Relaxed structures: Pm-3m Ni3Si(110) on Pbcn MgNb2O6(010)

4 cells of Ni3Si(110) on 1 of MgNb2O6(010), with [1-10] along [001]; the film is strained by +2.5% and +2.4% in the plane and −1.3% along its normal. The learned potential PET-MAD placed the film on the substrate, for up to three pairs of terminations. DFT then relaxed up to 6 Å on each side of the interface, with the rest of the substrate held and the rest of the film rigid, and the same atoms of each slab alone.

The interface (14 Mg, 28 Nb, 60 Ni, 84 O and 20 Si atoms), relaxed in r2SCAN+rVV10:
206
Lattice="5.0143 0 0 0 14.1566 0 0 0 44.8" pbc="T T F"
O 0.018 1.332 6.836
O 2.479 12.821 6.838
O 2.7 3.507 6.976
O 4.681 5.862 7.003
O 2.834 8.294 6.998
O 4.818 10.651 6.979
Mg 1.251 7.076 7.507
Nb 1.281 2.305 7.645
Nb 1.22 11.848 7.652
Nb 3.724 4.78 8.066
Nb 3.792 9.37 8.063
Mg 3.756 14.154 8.078
O 2.195 1.081 8.613
O 0.283 3.611 8.594
O 2.144 5.727 8.588
O 0.36 8.429 8.586
O 2.223 10.541 8.595
O 0.307 13.076 8.618
O 4.62 1.171 9.805
O 4.645 5.752 9.765
O 2.875 8.401 9.761
O 2.895 12.981 9.801
O 2.84 3.604 9.864
O 4.681 10.553 9.865
Mg 1.252 0 10.14
Nb 1.215 4.846 10.273
Nb 1.291 9.312 10.271
Nb 3.757 2.258 10.957
Nb 3.764 11.9 10.956
Mg 3.76 7.078 11.075
O 2.128 10.684 11.349
O 2.158 1.335 11.44
O 0.381 3.473 11.351
O 2.065 5.968 11.394
O 0.443 8.188 11.393
O 0.349 12.822 11.441
O 4.654 1.344 12.626
O 2.867 12.812 12.626
O 2.911 3.456 12.728
O 4.572 5.958 12.671
O 2.949 8.199 12.671
O 4.611 10.701 12.728
Mg 1.254 7.078 12.964
Nb 1.264 2.256 13.074
Nb 1.244 11.901 13.074
Nb 3.771 4.822 13.82
Nb 3.751 9.334 13.82
Mg 3.761 0 13.931
O 2.065 1.121 14.224
O 0.403 3.622 14.166
O 2.104 10.534 14.166
O 0.442 13.036 14.224
O 2.147 5.734 14.269
O 0.36 8.423 14.269
O 4.572 1.121 15.513
O 4.654 5.734 15.468
O 2.867 8.423 15.468
O 2.949 13.036 15.513
O 2.911 3.622 15.57
O 4.611 10.534 15.57
Mg 1.254 0 15.806
Nb 1.264 4.822 15.917
Nb 1.244 9.334 15.917
Nb 3.771 2.256 16.662
Nb 3.751 11.901 16.662
Mg 3.761 7.078 16.773
O 0.403 3.456 17.009
O 2.104 10.701 17.009
O 2.147 1.344 17.111
O 2.065 5.958 17.066
O 0.442 8.199 17.066
O 0.36 12.812 17.111
O 4.654 1.344 18.31
O 2.867 12.812 18.31
O 2.911 3.456 18.413
O 4.572 5.958 18.355
O 2.949 8.199 18.355
O 4.611 10.701 18.413
Mg 1.254 7.078 18.648
Nb 1.264 2.256 18.759
Nb 1.244 11.901 18.759
Nb 3.771 4.822 19.505
Nb 3.751 9.334 19.505
Mg 3.761 0 19.615
O 2.065 1.121 19.908
O 0.403 3.622 19.851
O 2.104 10.534 19.851
O 0.442 13.036 19.908
O 2.147 5.734 19.953
O 0.36 8.423 19.953
O 4.576 1.143 21.185
O 4.648 5.723 21.161
O 2.861 8.423 21.153
O 4.632 10.543 21.232
O 2.95 13.046 21.182
O 2.907 3.615 21.263
Mg 1.268 0.035 21.498
Nb 1.262 4.809 21.606
Nb 1.249 9.335 21.605
Nb 3.805 11.933 22.308
Nb 3.784 2.255 22.361
Mg 3.743 7.056 22.466
O 2.044 5.962 22.734
O 2.151 10.695 22.712
O 2.189 1.33 22.836
O 0.402 3.47 22.751
O 0.388 8.245 22.767
O 0.393 12.839 22.772
O 4.726 1.312 23.956
O 2.869 8.148 24.023
O 4.671 10.758 24.02
O 2.899 12.834 23.965
O 2.854 3.485 24.102
O 4.593 5.978 24.09
Mg 1.211 7.11 24.373
Nb 1.309 11.865 24.426
Nb 1.287 2.301 24.5
Nb 3.772 9.369 24.995
Mg 3.804 0.02 25.108
Nb 3.746 4.849 25.199
O 2.136 5.765 25.544
O 0.394 13.012 25.539
O 2.314 1.241 25.63
O 0.159 3.41 25.615
O 0.247 8.463 25.635
O 2.214 10.585 25.557
Ni 2.486 2.162 27.326
Ni 4.999 2.479 27.309
Ni 2.45 9.628 27.272
Ni 2.453 5.84 27.363
Ni 4.976 9.2 27.381
Ni 0.034 12.925 27.366
Ni 4.897 5.802 27.479
Ni 2.597 12.875 27.553
Si 3.788 0.54 28.472
Si 3.68 4.057 28.474
Si 3.688 7.608 28.474
Si 3.815 11.112 28.474
Ni 1.193 0.534 28.592
Ni 1.27 4.074 28.601
Ni 1.294 7.598 28.592
Ni 1.159 11.16 28.637
Ni 2.494 2.295 29.696
Ni 4.964 2.31 29.683
Ni 2.581 5.828 29.696
Ni 5 9.345 29.73
Ni 2.526 9.402 29.656
Ni 4.881 12.939 29.696
Ni 0.068 5.854 29.812
Ni 2.379 12.928 29.832
Si 1.216 0.547 30.928
Ni 3.723 0.543 30.927
Si 1.237 4.065 30.934
Ni 3.755 4.068 30.917
Si 1.24 7.617 30.932
Ni 3.727 7.613 30.919
Si 1.224 11.14 30.946
Ni 3.741 11.148 30.912
Ni 2.482 2.31 32.119
Ni 5.001 2.302 32.115
Ni 2.455 5.835 32.107
Ni 2.468 9.384 32.101
Ni 4.983 9.378 32.136
Ni 0.009 12.925 32.106
Ni 4.958 5.846 32.171
Ni 2.519 12.918 32.174
Ni 1.232 0.534 33.326
Si 3.739 0.534 33.326
Ni 1.232 4.073 33.326
Si 3.739 4.073 33.326
Ni 1.232 7.612 33.326
Si 3.739 7.612 33.326
Ni 1.232 11.151 33.326
Si 3.739 11.151 33.326
Ni 2.478 2.303 34.535
Ni 5.001 2.303 34.537
Ni 2.478 5.843 34.535
Ni 5.001 5.842 34.537
Ni 2.478 9.382 34.535
Ni 5.001 9.381 34.537
Ni 2.478 12.921 34.535
Ni 5.001 12.921 34.537
Si 1.235 0.535 35.723
Ni 3.738 0.535 35.667
Si 1.235 4.074 35.723
Ni 3.738 4.074 35.667
Si 1.235 7.613 35.723
Ni 3.738 7.613 35.667
Si 1.235 11.152 35.723
Ni 3.738 11.152 35.667
Ni 2.505 2.305 36.993
Ni 4.968 2.304 36.994
Ni 2.505 5.844 36.993
Ni 4.968 5.844 36.994
Ni 2.505 9.383 36.993
Ni 4.968 9.383 36.994
Ni 2.505 12.922 36.993
Ni 4.968 12.922 36.994
Si 3.736 0.535 37.949
Si 3.736 4.074 37.949
Si 3.736 7.613 37.949
Si 3.736 11.153 37.949
Ni 1.23 0.535 38.013
Ni 1.23 4.074 38.013
Ni 1.23 7.613 38.013
Ni 1.23 11.152 38.013

The strained slab of Pm-3m Ni3Si(110) alone (60 Ni and 20 Si atoms), relaxed in r2SCAN+rVV10:
80
Lattice="5.0143 0 0 0 14.1566 0 0 0 24" pbc="T T F"
Ni 2.559 2.358 6.711
Ni 5.006 2.358 6.711
Ni 2.559 5.897 6.711
Ni 5.006 5.897 6.711
Ni 2.559 9.436 6.711
Ni 5.006 9.436 6.711
Ni 2.559 12.975 6.711
Ni 5.006 12.975 6.711
Si 3.783 0.588 7.73
Si 3.783 4.127 7.73
Si 3.783 7.667 7.73
Si 3.783 11.206 7.73
Ni 1.275 0.588 7.824
Ni 1.275 4.127 7.824
Ni 1.275 7.666 7.824
Ni 1.275 11.205 7.824
Ni 0.027 2.358 9.024
Ni 2.523 2.358 9.023
Ni 0.027 5.897 9.024
Ni 2.523 5.897 9.023
Ni 0.027 9.436 9.024
Ni 2.523 9.436 9.023
Ni 0.027 12.975 9.024
Ni 2.523 12.975 9.023
Si 1.275 0.588 10.203
Ni 3.782 0.588 10.185
Si 1.275 4.127 10.203
Ni 3.782 4.127 10.185
Si 1.275 7.666 10.203
Ni 3.782 7.666 10.185
Si 1.275 11.206 10.203
Ni 3.782 11.205 10.185
Ni 0.022 2.357 11.408
Ni 2.527 2.358 11.407
Ni 0.022 5.897 11.408
Ni 2.527 5.897 11.407
Ni 0.022 9.436 11.408
Ni 2.527 9.436 11.407
Ni 0.022 12.975 11.408
Ni 2.527 12.975 11.407
Ni 1.275 0.588 12.6
Si 3.782 0.588 12.6
Ni 1.275 4.127 12.6
Si 3.782 4.127 12.6
Ni 1.275 7.666 12.6
Si 3.782 7.666 12.6
Ni 1.275 11.205 12.6
Si 3.782 11.205 12.6
Ni 0.029 2.357 13.811
Ni 2.522 2.357 13.808
Ni 0.029 5.896 13.811
Ni 2.522 5.896 13.808
Ni 0.029 9.435 13.811
Ni 2.522 9.435 13.808
Ni 0.029 12.974 13.811
Ni 2.522 12.975 13.808
Ni 3.781 0.589 14.941
Ni 3.781 4.128 14.941
Ni 3.781 7.667 14.941
Ni 3.781 11.206 14.941
Si 1.278 0.589 14.997
Si 1.278 4.128 14.997
Si 1.278 7.667 14.997
Si 1.278 11.206 14.997
Ni 2.548 2.358 16.266
Ni 5.011 2.358 16.268
Ni 2.548 5.898 16.266
Ni 5.011 5.897 16.268
Ni 2.548 9.437 16.266
Ni 5.011 9.436 16.268
Ni 2.548 12.976 16.266
Ni 5.011 12.976 16.268
Si 3.779 0.589 17.222
Si 3.779 4.128 17.222
Si 3.779 7.667 17.222
Si 3.779 11.206 17.222
Ni 1.273 0.588 17.286
Ni 1.273 4.128 17.286
Ni 1.273 7.667 17.286
Ni 1.273 11.206 17.286

The interface (14 Mg, 28 Nb, 60 Ni, 84 O and 20 Si atoms), relaxed in r2SCAN+rVV10:
206
Lattice="5.0143 0 0 0 14.1566 0 0 0 46.08" pbc="T T F"
O 0.018 1.332 7.118
O 2.479 12.821 7.12
O 2.7 3.507 7.258
O 4.681 5.862 7.285
O 2.834 8.294 7.28
O 4.818 10.651 7.261
Mg 1.251 7.076 7.789
Nb 1.281 2.305 7.927
Nb 1.22 11.848 7.934
Nb 3.724 4.78 8.348
Nb 3.792 9.37 8.345
Mg 3.756 14.154 8.36
O 2.195 1.081 8.895
O 0.283 3.611 8.876
O 2.144 5.727 8.87
O 0.36 8.429 8.868
O 2.223 10.541 8.877
O 0.307 13.076 8.9
O 4.645 5.752 10.047
O 2.875 8.401 10.043
O 4.62 1.171 10.087
O 2.84 3.604 10.146
O 4.681 10.553 10.147
O 2.895 12.981 10.083
Mg 1.252 0 10.422
Nb 1.215 4.846 10.555
Nb 1.291 9.312 10.553
Nb 3.757 2.258 11.239
Nb 3.764 11.9 11.238
Mg 3.76 7.078 11.357
O 0.381 3.473 11.633
O 2.128 10.684 11.631
O 2.158 1.335 11.721
O 2.065 5.968 11.676
O 0.443 8.188 11.675
O 0.349 12.822 11.723
O 4.654 1.344 12.908
O 2.867 12.812 12.908
O 2.911 3.456 13.01
O 4.572 5.958 12.953
O 2.949 8.199 12.953
O 4.611 10.701 13.01
Mg 1.254 7.078 13.246
Nb 1.264 2.256 13.357
Nb 1.244 11.901 13.357
Nb 3.771 4.822 14.102
Nb 3.751 9.334 14.102
Mg 3.761 0 14.213
O 0.403 3.622 14.448
O 2.104 10.534 14.448
O 2.065 1.121 14.506
O 0.442 13.036 14.506
O 2.147 5.734 14.551
O 0.36 8.423 14.551
O 4.572 1.121 15.795
O 4.654 5.734 15.75
O 2.867 8.423 15.75
O 2.949 13.036 15.795
O 2.911 3.622 15.852
O 4.611 10.534 15.852
Mg 1.254 0 16.088
Nb 1.264 4.822 16.199
Nb 1.244 9.334 16.199
Nb 3.771 2.256 16.944
Nb 3.751 11.901 16.944
Mg 3.761 7.078 17.055
O 0.403 3.456 17.291
O 2.065 5.958 17.348
O 0.442 8.199 17.348
O 2.104 10.701 17.291
O 2.147 1.344 17.393
O 0.36 12.812 17.393
O 4.654 1.344 18.592
O 4.572 5.958 18.637
O 2.949 8.199 18.637
O 2.867 12.812 18.592
O 2.911 3.456 18.694
O 4.611 10.701 18.694
Mg 1.254 7.078 18.93
Nb 1.264 2.256 19.041
Nb 1.244 11.901 19.041
Nb 3.771 4.822 19.787
Nb 3.751 9.334 19.787
Mg 3.761 0 19.897
O 0.403 3.622 20.133
O 2.104 10.534 20.133
O 2.065 1.121 20.19
O 2.147 5.734 20.235
O 0.36 8.423 20.235
O 0.442 13.036 20.19
O 4.649 5.724 21.447
O 2.86 8.417 21.437
O 4.575 1.138 21.478
O 4.614 10.529 21.521
O 2.946 13.04 21.459
O 2.92 3.626 21.561
Mg 1.26 0.017 21.785
Nb 1.261 4.804 21.881
Nb 1.242 9.326 21.88
Nb 3.752 11.905 22.598
Nb 3.807 2.262 22.654
Mg 3.74 7.058 22.777
O 2.096 10.71 22.949
O 0.431 3.448 23.003
O 2.054 5.954 23.019
O 0.398 8.204 23.03
O 2.183 1.362 23.091
O 0.343 12.822 23.072
O 2.873 12.787 24.245
O 4.681 1.332 24.275
O 4.655 10.659 24.345
O 4.564 5.927 24.421
O 2.885 8.205 24.351
O 2.896 3.473 24.523
Mg 1.228 7.081 24.532
Nb 1.25 11.854 24.711
Nb 1.313 2.256 24.772
Nb 3.858 9.294 25.425
Mg 3.792 14.115 25.38
Nb 3.688 4.903 25.616
O 2.158 10.538 25.716
O 2.1 0.918 25.806
O 0.298 3.54 25.764
O 2.186 5.96 25.918
O 0.324 12.941 25.891
O 0.202 8.172 25.994
Ni 1.073 6.86 27.286
Ni 1.228 14.083 27.277
Ni 0.99 3.454 27.462
Ni 2.79 10.39 27.478
Ni 4.405 5.188 28.297
Ni 4.492 8.683 28.341
Ni 4.497 12.223 28.413
Si 1.947 1.64 28.548
Ni 4.523 1.643 28.504
Si 1.977 5.2 28.523
Si 1.983 8.612 28.533
Si 2.02 12.299 28.53
Ni 3.117 3.409 29.425
Ni 0.894 10.468 29.432
Ni 3.203 6.923 29.526
Ni 3.201 14.035 29.486
Ni 0.667 6.922 29.63
Ni 0.696 13.982 29.616
Ni 0.633 3.458 29.728
Ni 3.41 10.452 29.698
Ni 2.006 1.628 30.839
Si 4.502 1.627 30.813
Ni 2.016 5.177 30.842
Si 4.479 5.178 30.824
Ni 2.012 8.709 30.835
Si 4.524 8.685 30.769
Ni 2.026 12.234 30.829
Si 4.509 12.26 30.781
Ni 0.663 10.48 31.921
Ni 3.302 3.395 31.955
Ni 0.751 6.94 32.012
Ni 3.27 6.949 32.003
Ni 0.757 14.007 32.005
Ni 3.281 14.011 31.985
Ni 0.784 3.397 32.054
Ni 3.196 10.473 32.078
Si 2.002 1.628 33.215
Ni 4.509 1.628 33.215
Si 2.002 5.167 33.215
Ni 4.509 5.167 33.215
Si 2.002 8.706 33.215
Ni 4.509 8.706 33.215
Si 2.002 12.245 33.215
Ni 4.509 12.245 33.215
Ni 0.772 3.397 34.384
Ni 3.287 3.397 34.45
Ni 0.772 6.936 34.384
Ni 3.287 6.936 34.45
Ni 0.772 10.476 34.384
Ni 3.287 10.475 34.45
Ni 0.772 14.015 34.384
Ni 3.287 14.014 34.45
Ni 2.011 1.628 35.591
Si 4.5 1.628 35.617
Ni 2.011 5.167 35.591
Si 4.5 5.168 35.617
Ni 2.011 8.707 35.591
Si 4.5 8.707 35.617
Ni 2.011 12.246 35.591
Si 4.5 12.246 35.617
Ni 0.668 3.398 36.748
Ni 0.668 6.937 36.748
Ni 0.668 10.476 36.748
Ni 0.668 14.015 36.748
Ni 3.188 3.398 36.928
Ni 3.188 6.937 36.928
Ni 3.188 10.476 36.928
Ni 3.188 14.015 36.928
Si 2.037 1.631 37.917
Si 2.037 5.17 37.917
Si 2.037 8.709 37.917
Si 2.037 12.248 37.917
Ni 4.52 1.629 37.97
Ni 4.52 5.168 37.97
Ni 4.52 8.707 37.97
Ni 4.52 12.246 37.97
Ni 1.257 3.399 39.013
Ni 1.257 6.938 39.013
Ni 1.257 10.477 39.013
Ni 1.257 14.016 39.013

The strained slab of Pm-3m Ni3Si(110) alone (60 Ni and 20 Si atoms), relaxed in r2SCAN+rVV10:
80
Lattice="5.0143 0 0 0 14.1566 0 0 0 25.6" pbc="T T F"
Ni 1.128 3.388 7.036
Ni 1.091 6.868 7.052
Ni 2.936 10.461 7.104
Ni 1.094 14.054 7.053
Ni 4.53 1.627 8.031
Ni 4.529 5.143 8.032
Ni 4.523 8.688 8.031
Ni 4.523 12.239 8.031
Si 2.058 1.633 8.072
Si 2.064 5.138 8.072
Si 1.995 8.668 8.051
Si 2 12.257 8.051
Ni 3.163 6.924 9.044
Ni 0.895 10.464 9.007
Ni 3.162 14.005 9.044
Ni 3.19 3.384 9.083
Ni 0.666 3.385 9.269
Ni 0.641 6.916 9.285
Ni 3.422 10.463 9.334
Ni 0.64 14.01 9.285
Ni 2.008 1.616 10.412
Si 4.489 1.621 10.401
Si 4.488 5.149 10.401
Ni 2.009 5.154 10.411
Ni 2.006 8.694 10.398
Si 4.505 8.67 10.401
Ni 2.006 12.233 10.397
Si 4.504 12.257 10.401
Ni 0.649 10.463 11.498
Ni 0.753 3.385 11.619
Ni 3.271 3.385 11.583
Ni 0.775 6.923 11.63
Ni 3.291 6.927 11.56
Ni 0.775 14.004 11.63
Ni 3.291 14 11.56
Ni 3.167 10.463 11.682
Si 1.994 1.615 12.806
Ni 4.502 1.615 12.806
Si 1.994 5.155 12.806
Ni 4.502 5.155 12.806
Si 1.994 8.694 12.806
Ni 4.502 8.694 12.806
Si 1.994 12.233 12.806
Ni 4.502 12.233 12.806
Ni 0.764 3.385 13.974
Ni 3.279 3.385 14.04
Ni 0.764 6.924 13.974
Ni 3.279 6.924 14.04
Ni 0.764 10.463 13.974
Ni 3.279 10.463 14.04
Ni 0.764 14.003 13.974
Ni 3.279 14.002 14.04
Ni 2.003 1.616 15.181
Si 4.492 1.616 15.207
Ni 2.003 5.155 15.181
Si 4.492 5.155 15.207
Ni 2.003 8.694 15.181
Si 4.492 8.694 15.207
Ni 2.003 12.233 15.181
Si 4.492 12.234 15.207
Ni 0.66 3.385 16.338
Ni 0.66 6.925 16.338
Ni 0.66 10.464 16.338
Ni 0.66 14.003 16.338
Ni 3.18 3.385 16.518
Ni 3.18 6.924 16.518
Ni 3.18 10.464 16.518
Ni 3.18 14.003 16.518
Si 2.029 1.619 17.508
Si 2.029 5.158 17.508
Si 2.029 8.697 17.508
Si 2.029 12.236 17.508
Ni 4.512 1.617 17.561
Ni 4.512 5.156 17.561
Ni 4.512 8.695 17.561
Ni 4.512 12.234 17.561
Ni 1.249 3.387 18.603
Ni 1.249 6.926 18.603
Ni 1.249 10.465 18.603
Ni 1.249 14.004 18.603

The interface (14 Mg, 28 Nb, 60 Ni, 84 O and 20 Si atoms), relaxed in r2SCAN+rVV10:
206
Lattice="5.0143 0 0 0 14.1566 0 0 0 44.8" pbc="T T F"
O 0.018 1.332 6.849
O 2.479 12.821 6.851
O 2.7 3.507 6.989
O 4.681 5.862 7.016
O 2.834 8.294 7.011
O 4.818 10.651 6.992
Mg 1.251 7.076 7.52
Nb 1.281 2.305 7.658
Nb 1.22 11.848 7.665
Nb 3.724 4.78 8.079
Nb 3.792 9.37 8.076
Mg 3.756 14.154 8.091
O 2.195 1.081 8.626
O 0.283 3.611 8.607
O 2.144 5.727 8.602
O 0.36 8.429 8.599
O 2.223 10.541 8.608
O 0.307 13.076 8.631
O 4.62 1.171 9.818
O 4.645 5.752 9.778
O 2.875 8.401 9.774
O 2.895 12.981 9.814
O 2.84 3.604 9.877
O 4.681 10.553 9.878
Mg 1.252 0 10.154
Nb 1.215 4.846 10.286
Nb 1.291 9.312 10.284
Nb 3.757 2.258 10.97
Nb 3.764 11.9 10.969
Mg 3.76 7.078 11.088
O 0.381 3.473 11.364
O 2.065 5.968 11.407
O 0.443 8.188 11.407
O 2.128 10.684 11.362
O 2.158 1.335 11.453
O 0.349 12.822 11.454
O 4.654 1.344 12.639
O 2.867 12.812 12.639
O 2.911 3.456 12.741
O 4.572 5.958 12.684
O 2.949 8.199 12.684
O 4.611 10.701 12.741
Mg 1.254 7.078 12.977
Nb 1.264 2.256 13.088
Nb 1.244 11.901 13.088
Nb 3.771 4.822 13.833
Nb 3.751 9.334 13.833
Mg 3.761 0 13.944
O 2.065 1.121 14.237
O 0.403 3.622 14.18
O 2.104 10.534 14.18
O 0.442 13.036 14.237
O 2.147 5.734 14.282
O 0.36 8.423 14.282
O 4.572 1.121 15.526
O 4.654 5.734 15.481
O 2.867 8.423 15.481
O 2.949 13.036 15.526
O 2.911 3.622 15.584
O 4.611 10.534 15.584
Mg 1.254 0 15.819
Nb 1.264 4.822 15.93
Nb 1.244 9.334 15.93
Nb 3.771 2.256 16.675
Nb 3.751 11.901 16.675
Mg 3.761 7.078 16.786
O 0.403 3.456 17.022
O 2.104 10.701 17.022
O 2.147 1.344 17.124
O 2.065 5.958 17.079
O 0.442 8.199 17.079
O 0.36 12.812 17.124
O 4.654 1.344 18.323
O 2.867 12.812 18.323
O 2.911 3.456 18.426
O 4.572 5.958 18.368
O 2.949 8.199 18.368
O 4.611 10.701 18.426
Mg 1.254 7.078 18.662
Nb 1.264 2.256 18.772
Nb 1.244 11.901 18.772
Nb 3.771 4.822 19.518
Nb 3.751 9.334 19.518
Mg 3.761 0 19.628
O 2.065 1.121 19.921
O 0.403 3.622 19.864
O 2.104 10.534 19.864
O 0.442 13.036 19.921
O 2.147 5.734 19.966
O 0.36 8.423 19.966
O 4.584 1.136 21.22
O 4.658 5.741 21.171
O 2.871 8.424 21.177
O 2.913 13.023 21.185
O 2.933 3.629 21.279
O 4.597 10.527 21.263
Mg 1.262 0.037 21.555
Nb 1.269 4.842 21.616
Nb 1.24 9.318 21.599
Nb 3.666 11.852 22.322
Nb 3.852 2.316 22.372
Mg 3.754 7.099 22.538
O 0.483 3.465 22.707
O 0.41 8.208 22.741
O 2.026 10.711 22.702
O 2.09 5.978 22.757
O 0.216 12.872 22.847
O 2.302 1.331 22.947
O 2.769 12.75 23.933
O 4.828 1.446 24.007
O 2.916 3.53 24.147
O 4.596 5.971 24.082
Mg 1.263 7.101 24.245
O 2.883 8.312 24.158
O 4.585 10.671 24.179
Nb 1.118 11.903 24.452
Nb 1.417 2.306 24.638
Mg 3.864 14.111 24.721
Nb 3.786 4.869 25.277
O 0.365 3.73 25.357
Nb 3.897 9.239 25.357
O 2.345 0.856 25.616
O 0.276 8.108 25.626
O 2.038 10.657 25.635
O 0.33 13.081 25.605
O 2.291 6.137 25.66
Ni 4.904 3.391 27.194
Si 2.315 6.781 27.232
Si 2.358 0.286 27.27
Ni 4.921 7.049 27.296
Ni 4.997 14.145 27.29
Si 2.066 10.627 27.352
Si 2.464 3.395 27.516
Ni 4.495 10.689 27.588
Ni 3.23 8.72 28.024
Ni 3.637 5.237 28.318
Ni 3.356 12.609 28.289
Ni 1.107 5.198 28.43
Ni 3.686 1.665 28.5
Ni 1.149 1.769 28.488
Ni 0.853 8.914 28.525
Ni 0.979 12.328 28.52
Si 4.872 3.505 29.633
Ni 2.313 7.039 29.586
Si 4.858 7.021 29.625
Ni 2.465 10.595 29.621
Ni 2.26 0.013 29.746
Si 4.853 14.103 29.686
Ni 2.415 3.515 29.76
Si 4.933 10.622 29.795
Ni 3.71 8.776 30.698
Ni 3.641 5.33 30.815
Ni 3.657 12.393 30.8
Ni 3.602 1.73 30.903
Ni 1.071 1.806 30.897
Ni 1.122 5.283 30.869
Ni 1.21 8.832 30.898
Ni 1.162 12.331 30.915
Si 2.385 7.056 32.041
Si 2.352 3.529 32.127
Ni 4.835 3.541 32.062
Ni 4.886 7.068 32.055
Si 2.374 10.584 32.059
Ni 4.836 10.584 32.082
Si 2.371 14.143 32.093
Ni 4.887 14.135 32.069
Ni 1.104 1.752 33.27
Ni 3.611 1.752 33.27
Ni 1.104 5.291 33.27
Ni 3.611 5.291 33.27
Ni 1.104 8.83 33.27
Ni 3.611 8.83 33.27
Ni 1.104 12.37 33.27
Ni 3.611 12.37 33.27
Ni 2.358 3.522 34.478
Si 4.867 3.523 34.473
Ni 2.358 7.062 34.478
Si 4.867 7.062 34.473
Ni 2.358 10.601 34.478
Si 4.867 10.601 34.473
Ni 2.358 14.14 34.478
Si 4.867 14.14 34.473
Ni 1.099 1.752 35.643
Ni 3.612 1.753 35.646
Ni 1.099 5.292 35.643
Ni 3.612 5.292 35.646
Ni 1.099 8.831 35.643
Ni 3.612 8.831 35.646
Ni 1.099 12.37 35.643
Ni 3.612 12.37 35.646
Ni 4.865 3.522 36.844
Ni 4.865 7.061 36.844
Ni 4.865 10.601 36.844
Ni 4.865 14.14 36.844
Si 2.362 3.524 36.95
Si 2.362 7.063 36.95
Si 2.362 10.602 36.95
Si 2.362 14.141 36.95
Ni 1.153 1.754 37.962
Ni 3.573 1.752 37.966
Ni 1.153 5.293 37.962
Ni 3.573 5.291 37.966
Ni 1.153 8.832 37.962
Ni 3.573 8.83 37.966
Ni 1.153 12.371 37.962
Ni 3.573 12.369 37.966

The strained slab of Pm-3m Ni3Si(110) alone (60 Ni and 20 Si atoms), relaxed in r2SCAN+rVV10:
80
Lattice="5.0143 0 0 0 14.1566 0 0 0 24" pbc="T T F"
Ni 4.895 0.026 6.692
Ni 4.895 3.565 6.692
Ni 4.895 7.105 6.692
Ni 4.895 10.644 6.692
Si 2.388 0.026 6.781
Si 2.388 3.566 6.781
Si 2.388 7.105 6.781
Si 2.388 10.644 6.781
Ni 1.154 1.796 7.723
Ni 3.622 1.796 7.722
Ni 1.154 5.335 7.723
Ni 3.622 5.335 7.722
Ni 1.154 8.874 7.723
Ni 3.622 8.874 7.722
Ni 1.154 12.413 7.723
Ni 3.622 12.413 7.722
Si 4.896 0.026 8.989
Si 4.896 3.566 8.989
Si 4.896 7.105 8.989
Si 4.896 10.644 8.989
Ni 2.388 0.026 9.053
Ni 2.388 3.565 9.053
Ni 2.388 7.104 9.053
Ni 2.388 10.644 9.053
Ni 1.127 1.796 10.181
Ni 3.65 1.796 10.18
Ni 1.127 5.335 10.181
Ni 3.65 5.335 10.18
Ni 1.127 8.874 10.181
Ni 3.65 8.874 10.18
Ni 1.127 12.413 10.181
Ni 3.65 12.413 10.18
Si 2.389 0.026 11.424
Ni 4.895 0.026 11.389
Si 2.389 3.565 11.424
Ni 4.895 3.565 11.389
Si 2.389 7.104 11.424
Ni 4.895 7.104 11.389
Si 2.389 10.644 11.424
Ni 4.895 10.643 11.389
Ni 1.134 1.795 12.592
Ni 3.642 1.795 12.592
Ni 1.134 5.334 12.592
Ni 3.642 5.334 12.592
Ni 1.134 8.874 12.592
Ni 3.642 8.874 12.592
Ni 1.134 12.413 12.592
Ni 3.642 12.413 12.592
Ni 2.388 0.026 13.8
Si 4.897 0.027 13.795
Ni 2.388 3.565 13.8
Si 4.897 3.566 13.795
Ni 2.388 7.105 13.8
Si 4.897 7.105 13.795
Ni 2.388 10.644 13.8
Si 4.897 10.644 13.795
Ni 1.129 1.796 14.965
Ni 3.642 1.796 14.967
Ni 1.129 5.335 14.965
Ni 3.642 5.335 14.967
Ni 1.129 8.874 14.965
Ni 3.642 8.874 14.967
Ni 1.129 12.413 14.965
Ni 3.642 12.413 14.967
Ni 4.895 0.026 16.165
Ni 4.895 3.565 16.165
Ni 4.895 7.104 16.165
Ni 4.895 10.644 16.165
Si 2.392 0.028 16.272
Si 2.392 3.567 16.272
Si 2.392 7.106 16.272
Si 2.392 10.645 16.272
Ni 1.183 1.797 17.283
Ni 3.603 1.795 17.287
Ni 1.183 5.336 17.283
Ni 3.603 5.334 17.287
Ni 1.183 8.875 17.283
Ni 3.603 8.873 17.287
Ni 1.183 12.414 17.283
Ni 3.603 12.412 17.287
